Relaxed structures from a DFT study of P substituting for Al at the Σ5 (310)[001] symmetric tilt grain boundary in θ-CuAl2

They can include metastable forms and reference structures, such as a clean host or a free molecule. Learned potentials proposed many of the starting structures, and made any amorphous part.

A slab (Al111Cu56P), relaxed in r2SCAN with the first 28 atoms held:
168
Lattice="9.5995 0 0 -2.3999 9.4891 0 0 0 38.23" pbc="T T F"
Cu -1.171 4.779 16.171
Cu 1.175 4.779 16.171
Cu 3.628 4.779 16.171
Cu 5.974 4.779 16.171
Al 2.402 2.585 16.505
Al 7.201 2.585 16.505
Al 0.002 8.845 16.641
Al 4.801 8.845 16.641
Al 0.002 6.408 18.136
Al 4.801 6.408 18.136
Cu 1.198 1.093 18.152
Cu 3.605 1.093 18.152
Cu 5.998 1.093 18.152
Cu 8.405 1.093 18.152
Al 0.002 3.423 18.158
Al 4.801 3.423 18.158
Al 2.402 5.254 18.166
Al 7.201 5.254 18.166
Al 2.402 8.339 18.163
Al 7.201 8.339 18.163
Al 0.002 8.835 19.67
Al 4.801 8.835 19.67
Al 2.402 2.576 19.808
Al 7.201 2.576 19.808
Cu -1.171 4.767 20.154
Cu 1.176 4.767 20.154
Cu 3.628 4.767 20.154
Cu 5.975 4.767 20.154
P 2.202 3.08 5.729
Al 7.185 0.018 6.513
Al 2.389 0.748 6.511
Al 4.798 6.855 6.576
Al -0.08 7.09 6.582
Cu 3.565 4.715 6.723
Cu 1.149 4.887 6.716
Cu 5.969 4.711 6.813
Cu 8.382 4.799 6.802
Al 2.236 8.883 7.048
Al 0.062 2.629 7.106
Al 4.758 2.564 7.138
Al 7.347 8.873 7.065
Al 7.185 6.42 8.243
Al 7.214 3.192 8.302
Al 2.384 6.436 8.259
Al 2.397 3.236 8.443
Cu 6.017 0.955 8.602
Cu 8.407 0.978 8.563
Cu 1.203 1.01 8.732
Cu 3.607 1.012 8.729
Al 4.807 8.217 8.945
Al 4.756 5.045 9.001
Al 0.022 5.097 8.982
Al 0.013 8.29 8.993
Al -0.011 2.642 10.166
Al 4.835 2.608 10.191
Al 2.42 8.936 10.284
Al 7.192 8.922 10.265
Cu -1.201 6.682 10.536
Cu 1.207 6.701 10.544
Cu 3.606 6.706 10.533
Cu 6.02 6.684 10.523
Al 7.216 4.425 10.739
Al 2.415 4.493 10.802
Al 2.409 1.214 10.94
Al 7.22 1.235 10.857
Al -0.009 5.125 12.14
Al 4.828 5.136 12.145
Al 0.007 8.302 12.122
Al 4.81 8.321 12.099
Cu 1.209 2.895 12.403
Cu 3.609 2.902 12.41
Cu 6.018 2.884 12.408
Cu 8.41 2.876 12.411
Al 0.007 0.631 12.685
Al 4.809 0.643 12.694
Al 2.413 6.974 12.775
Al 7.207 6.971 12.777
Al 2.402 4.55 13.945
Al 7.203 4.537 13.943
Al 2.406 1.349 14.06
Al 7.209 1.352 14.073
Cu -1.193 8.599 14.369
Cu 1.204 8.599 14.369
Cu 3.608 8.604 14.367
Cu 6.001 8.602 14.363
Al 0.004 6.338 14.537
Al 4.802 6.343 14.542
Al 0.009 3.158 14.631
Al 4.807 3.156 14.632
Al 0 0.767 15.91
Al 4.799 0.767 15.91
Al 2.403 6.985 15.89
Al 7.2 6.984 15.891
Al 0.001 0.747 20.407
Al 4.798 0.751 20.409
Al 2.4 6.971 20.432
Al 7.202 6.969 20.435
Al 0.004 3.138 21.678
Al 4.805 3.14 21.679
Al 0.003 6.319 21.792
Al 4.802 6.319 21.79
Cu -1.192 8.578 21.954
Cu 1.199 8.579 21.957
Cu 3.607 8.58 21.954
Cu 6 8.578 21.957
Al 2.404 1.326 22.234
Al 7.202 1.325 22.241
Al 2.4 4.528 22.382
Al 7.2 4.528 22.384
Al 0.005 0.616 23.623
Al 4.804 0.612 23.627
Al 2.411 6.95 23.559
Al 7.21 6.951 23.566
Cu 1.206 2.853 23.891
Cu 3.603 2.854 23.889
Cu 6.005 2.854 23.897
Cu 8.402 2.857 23.894
Al 0.004 5.106 24.18
Al 4.806 5.105 24.179
Al 0.006 8.301 24.217
Al 4.804 8.299 24.216
Al 2.405 1.222 25.446
Al 7.209 1.217 25.443
Al 2.406 4.43 25.512
Al 7.207 4.429 25.527
Cu -1.188 6.682 25.815
Cu 1.209 6.676 25.808
Cu 3.61 6.673 25.805
Cu 6.008 6.677 25.805
Al 0.003 2.592 26.128
Al 4.805 2.6 26.131
Al 2.405 8.914 26.056
Al 7.205 8.92 26.057
Al 0.004 5.011 27.329
Al 4.814 5.023 27.339
Al 0.02 8.226 27.462
Al 4.799 8.214 27.463
Cu 1.211 0.972 27.693
Cu 3.601 0.976 27.683
Cu 6.014 0.972 27.68
Cu 8.395 0.972 27.684
Al 2.402 3.219 27.906
Al 7.204 3.22 27.921
Al 7.198 6.342 28.04
Al 2.417 6.355 28.046
Al 0.002 2.526 29.242
Al 2.415 8.807 29.182
Al 7.195 8.81 29.167
Al 4.803 2.5 29.251
Cu 1.212 4.733 29.541
Cu -1.185 4.741 29.59
Cu 3.596 4.709 29.556
Cu 5.99 4.72 29.596
Al 2.423 0.665 29.948
Al 4.766 6.931 29.87
Al 0.041 6.96 29.869
Al 7.188 0.672 29.982
Al 7.214 6.417 30.971
Al 7.213 3.162 31.19
Al 2.394 6.215 31.178
Cu 3.58 8.442 31.403
Cu 1.22 8.495 31.407
Cu 6 8.502 31.384
Cu -1.204 8.562 31.388
Al -0.096 1.196 31.625
Al 4.883 1.15 31.632
Al 4.587 3.815 31.637
Al 0.233 3.857 31.632

A slab (Al111Cu56P), relaxed in r2SCAN with the first 28 atoms held:
168
Lattice="9.5995 0 0 -2.3999 9.4891 0 0 0 38.23" pbc="T T F"
Cu -1.171 4.779 16.171
Cu 1.175 4.779 16.171
Cu 3.628 4.779 16.171
Cu 5.974 4.779 16.171
Al 2.402 2.585 16.505
Al 7.201 2.585 16.505
Al 0.002 8.845 16.641
Al 4.801 8.845 16.641
Al 0.002 6.408 18.136
Al 4.801 6.408 18.136
Cu 1.198 1.093 18.152
Cu 3.605 1.093 18.152
Cu 5.998 1.093 18.152
Cu 8.405 1.093 18.152
Al 0.002 3.423 18.158
Al 4.801 3.423 18.158
Al 2.402 5.254 18.166
Al 7.201 5.254 18.166
Al 2.402 8.339 18.163
Al 7.201 8.339 18.163
Al 0.002 8.835 19.67
Al 4.801 8.835 19.67
Al 2.402 2.576 19.808
Al 7.201 2.576 19.808
Cu -1.171 4.767 20.154
Cu 1.176 4.767 20.154
Cu 3.628 4.767 20.154
Cu 5.975 4.767 20.154
Al 2.411 0.139 6.516
Al 7.211 0.141 6.516
Al 0.004 6.915 6.589
Al 4.807 6.915 6.589
Cu -1.179 4.747 6.792
Cu 1.2 4.749 6.789
Cu 3.62 4.748 6.793
Cu 6 4.748 6.79
Al 2.412 8.762 7.137
Al 7.212 8.761 7.138
Al 0.01 2.615 7.18
Al 4.81 2.616 7.182
Al 2.407 3.213 8.347
Al 7.208 3.213 8.348
Al 2.412 6.342 8.287
Al 7.212 6.341 8.287
Cu 1.214 0.978 8.626
Cu 3.604 0.978 8.626
Cu 6.013 0.978 8.627
Cu 8.404 0.977 8.627
Al 0.015 5.064 9.022
Al 4.815 5.065 9.022
Al 0.011 8.247 8.975
Al 4.81 8.246 8.975
Al 0.004 2.602 10.165
Al 4.803 2.602 10.166
Al 2.41 8.93 10.275
Al 7.21 8.931 10.276
Cu -1.19 6.697 10.547
Cu 1.216 6.697 10.547
Cu 3.609 6.697 10.547
Cu 6.016 6.698 10.548
Al 2.412 4.45 10.758
Al 7.21 4.451 10.758
Al 2.406 1.225 10.878
Al 7.205 1.225 10.879
Al 0.007 5.127 12.142
Al 4.806 5.127 12.143
Al 0.007 8.325 12.114
Al 4.807 8.324 12.115
Cu 1.205 2.885 12.399
Cu 3.601 2.885 12.403
Cu 6.005 2.885 12.4
Cu 8.401 2.886 12.403
Al 0.003 0.638 12.689
Al 4.803 0.638 12.689
Al 2.412 6.974 12.777
Al 7.211 6.974 12.778
Al 2.4 4.539 13.942
Al 7.198 4.539 13.942
Al 2.402 1.351 14.066
Al 7.202 1.351 14.064
Cu -1.194 8.602 14.369
Cu 1.2 8.6 14.367
Cu 3.606 8.602 14.369
Cu 6 8.601 14.368
Al 0.002 6.339 14.54
Al 4.801 6.339 14.54
Al 0.002 3.156 14.626
Al 4.803 3.154 14.628
Al -0.001 0.772 15.908
Al 4.799 0.769 15.909
Al 2.401 6.984 15.893
Al 7.2 6.984 15.892
Al -0.001 0.751 20.408
Al 4.799 0.752 20.405
Al 2.402 6.974 20.434
Al 7.195 6.972 20.434
Al 0.003 3.14 21.678
Al 4.802 3.14 21.682
Al 0.001 6.321 21.788
Al 4.801 6.319 21.793
Cu -1.194 8.582 21.946
Cu 1.197 8.583 21.951
Cu 3.605 8.581 21.955
Cu 5.996 8.582 21.96
Al 2.4 1.331 22.246
Al 7.199 1.329 22.244
Al 2.4 4.53 22.382
Al 7.199 4.53 22.384
Al 0.007 0.621 23.624
Al 4.802 0.623 23.621
Al 2.408 6.959 23.563
Al 7.205 6.959 23.56
Cu 1.204 2.863 23.893
Cu 3.602 2.867 23.9
Cu 6.003 2.861 23.903
Cu 8.399 2.86 23.896
Al 0.003 5.106 24.173
Al 4.804 5.104 24.191
Al 0.003 8.311 24.206
Al 4.802 8.293 24.225
Al 2.404 1.224 25.437
Al 7.202 1.212 25.437
Al 2.398 4.426 25.54
Al 7.21 4.422 25.549
Cu -1.196 6.688 25.785
Cu 1.209 6.691 25.79
Cu 3.615 6.663 25.824
Cu 6.005 6.661 25.818
Al 2.427 8.921 26.028
Al 7.188 8.921 26.045
Al 0 2.603 26.123
Al 4.806 2.603 26.136
Al 0.003 5.029 27.286
Al 4.823 4.995 27.394
Al -0.004 8.251 27.393
Al 4.823 8.19 27.508
Cu 1.205 0.995 27.683
Cu 3.591 0.972 27.671
Cu 6.029 0.953 27.675
Cu 8.402 0.976 27.686
Al 2.412 3.213 27.971
Al 7.193 3.201 27.972
Al 2.437 6.322 28.031
Al 7.18 6.381 28.045
Al 2.399 8.799 29.099
Al 7.226 8.849 29.19
Al 4.81 2.416 29.252
Al 0.002 2.6 29.263
Cu -1.19 4.807 29.489
Cu 1.198 4.8 29.5
Cu 3.613 4.654 29.707
Cu 6.005 4.654 29.72
Al -0.008 7.05 29.78
Al 4.835 6.883 29.945
Al 2.385 0.819 30.002
Al 7.233 0.788 30.017
Al 2.343 6.371 31.089
Al 7.281 6.355 31.137
Al 2.122 3.266 31.292
Al 7.497 3.257 31.274
Cu 3.629 8.512 31.334
Cu 1.213 8.587 31.323
P 4.884 1.018 31.361
Cu 6.047 8.536 31.375
Cu -1.198 8.581 31.39
Al -0.003 1.295 31.675
Al 4.807 3.465 31.75
Al 0.005 4.864 31.79
